Relaxed point defects in RbScC2O6 (R-3)

Each is one defect in a periodic cell, named by the atoms that it adds and removes. Nearby atoms may have rearranged, and its site needn't be the most stable one. Unless it was free, the lattice is the bulk crystal's, which may come from another functional.

B in place of one C atom (BC11O36Rb6Sc6, charge -1), relaxed in r2SCAN:
60
Lattice="-2.5496 -7.36 6.025 -7.6488 1.472 6.025 -7.6488 -1.472 -6.025" pbc="T T T"
Rb -7.641 -1.474 -5.989
Sc -10.149 -2.92 -2.97
O -10.491 -4.662 -1.82
O -8.741 -2.299 -1.767
O -6.386 -1.994 -1.774
O -11.567 -1.883 -1.804
B -7.65 -1.467 -1.787
Rb -12.728 -4.396 0.024
Rb -7.668 -4.353 -0.027
Rb -10.149 -0.055 -0.032
Rb -5.144 -0.04 -0.038
O -8.856 -6.914 1.747
O -14.304 -2.134 1.744
O -2.34 0.197 1.745
C -12.764 -7.372 1.793
C -7.648 -7.346 1.79
O -11.79 -6.533 1.79
O -6.672 -6.502 1.782
O -9.979 -4.213 1.791
O -4.856 -4.216 1.79
C -15.292 -2.952 1.793
C -10.212 -2.953 1.837
C -5.09 -2.946 1.831
O -11.412 -2.504 1.792
O -6.312 -2.534 1.841
O -1.204 -2.519 1.78
O -4.124 -2.111 1.787
O -12.502 0.224 1.767
O -7.406 0.2 1.814
O -9.22 -2.119 1.855
Sc -5.1 -5.893 2.996
Sc -7.65 -1.48 3.037
Sc -10.2 -5.942 3.058
Sc -12.795 -1.438 3.051
O -15.566 -7.554 4.223
O -5.356 -7.573 4.208
O -13.702 -5.291 4.199
O -3.498 -5.319 4.21
O -8.581 -5.224 4.216
O -16.624 -4.824 4.209
O -11.526 -4.813 4.235
O -6.392 -4.813 4.232
C -12.746 -4.422 4.195
C -7.61 -4.392 4.222
C -2.556 -4.439 4.184
O -13.021 -3.17 4.229
O -11.123 -0.867 4.212
C -10.181 -0.001 4.2
C -5.126 0.012 4.211
O -10.372 -7.468 4.271
O -7.843 -3.126 4.299
O -6.101 -0.824 4.27
O -8.952 -0.384 4.254
Rb -10.204 -2.944 6.029
C -10.202 -5.898 7.844
O -11.419 -5.482 7.803
O -6.333 -5.471 7.79
O -9.234 -5.051 7.815
O -7.421 -2.752 7.797
Sc -7.641 -4.415 9.026

B in place of one C atom (BC11O36Rb6Sc6, charge +1), loosely relaxed in r2SCAN:
60
Lattice="-2.5496 -7.36 6.025 -7.6488 1.472 6.025 -7.6488 -1.472 -6.025" pbc="T T T"
O -11.582 -1.892 -1.777
O -8.813 -2.467 -1.655
B -7.849 -1.654 -1.718
O -6.46 -1.509 -1.697
Rb -7.585 -4.545 -0.003
Rb -0.04 -0.059 0.037
O -11.416 -2.512 1.626
O -8.825 -6.893 1.723
O -9.933 -4.163 1.692
O -4.902 -4.24 1.75
C -10.18 -2.897 1.716
O -12.579 0.17 1.739
C -7.637 -7.383 1.764
O -6.619 -6.612 1.752
C -5.165 -2.982 1.788
O -6.383 -2.573 1.78
O -1.288 -2.561 1.842
O -4.204 -2.125 1.756
O -9.243 -2.044 1.768
O -7.38 0.207 1.779
O -2.394 0.173 1.845
C -12.724 -7.384 1.898
O -11.669 -6.644 1.9
C -15.357 -2.917 1.931
O -14.446 -2.004 2.035
Sc -10.115 -5.776 2.895
Sc -12.639 -1.525 2.886
Sc -5.078 -5.914 2.984
Sc -7.634 -1.452 3.015
Sc -2.684 -1.544 3.018
Sc -15.31 -5.851 3.05
O -5.364 -7.576 4.226
O -3.516 -5.373 4.229
O -8.602 -5.248 4.174
O -11.518 -4.934 4.187
O -16.663 -4.795 4.216
O -6.417 -4.836 4.183
C -2.608 -4.463 4.187
C -12.709 -4.425 4.193
C -7.624 -4.403 4.165
O -2.949 -3.225 4.188
O -12.85 -3.143 4.17
O -7.874 -3.146 4.217
O -11.212 -0.84 4.184
O -9.023 -0.444 4.209
C -10.225 -0.002 4.183
C -5.135 0.031 4.236
O -10.042 -7.658 4.287
O -15.547 -7.533 4.268
O -13.733 -5.185 4.299
O -6.125 -0.794 4.27
Rb -12.772 -7.316 6.004
Rb -10.202 -2.95 6.011
Rb -5.156 -3.011 6.033
Rb -7.52 -7.207 6.138
C -10.162 -5.887 7.833
O -11.373 -5.459 7.789
O -9.18 -5.054 7.82
O -6.237 -5.367 7.894
O -7.377 -2.682 7.876

B in place of one C atom (BC11O36Rb6Sc6, atomic moments summing to 0.9 μB), loosely relaxed in r2SCAN:
60
Lattice="-2.5496 -7.36 6.025 -7.6488 1.472 6.025 -7.6488 -1.472 -6.025" pbc="T T T"
Rb -7.642 -1.475 -6.004
O -10.432 -4.64 -1.81
O -11.555 -1.921 -1.805
B -7.64 -1.471 -1.768
O -8.76 -2.232 -1.732
O -6.423 -2.056 -1.742
Rb -12.739 -4.432 0.005
Rb -7.64 -4.412 -0.004
Rb -10.198 -0.005 0.006
Rb -5.098 -0.008 -0.013
O -11.386 -2.481 1.737
O -14.273 -2.154 1.741
C -12.761 -7.378 1.809
C -7.65 -7.346 1.806
O -8.848 -6.883 1.754
O -11.765 -6.565 1.832
O -6.65 -6.539 1.776
O -9.983 -4.204 1.751
O -4.878 -4.232 1.773
C -15.275 -2.955 1.804
C -5.106 -2.966 1.811
C -10.186 -2.936 1.792
O -6.314 -2.529 1.825
O -1.174 -2.485 1.825
O -9.191 -2.121 1.816
O -4.123 -2.141 1.764
O -12.553 0.216 1.812
O -7.402 0.196 1.811
O -2.358 0.186 1.754
Sc -10.187 -5.877 3.006
Sc -5.086 -5.901 3.005
Sc -12.744 -1.488 2.996
Sc -7.636 -1.471 3.038
Sc -2.56 -1.48 3.001
O -15.52 -7.561 4.235
O -5.332 -7.573 4.222
O -13.706 -5.274 4.206
O -3.505 -5.274 4.215
O -8.612 -5.215 4.206
O -6.414 -4.856 4.228
O -16.618 -4.844 4.231
O -11.52 -4.848 4.23
C -12.735 -4.431 4.188
C -7.618 -4.403 4.213
C -2.536 -4.429 4.195
O -12.976 -3.17 4.204
O -11.16 -0.845 4.205
O -8.975 -0.425 4.249
C -10.189 -0.004 4.2
C -5.109 0.002 4.218
O -10.298 -7.484 4.293
O -7.827 -3.135 4.281
O -6.096 -0.816 4.275
Rb -10.182 -2.942 6.032
C -10.192 -5.901 7.849
O -11.406 -5.478 7.814
O -6.314 -5.451 7.787
O -9.22 -5.061 7.823
O -7.436 -2.754 7.795
Sc -7.641 -4.42 9.028
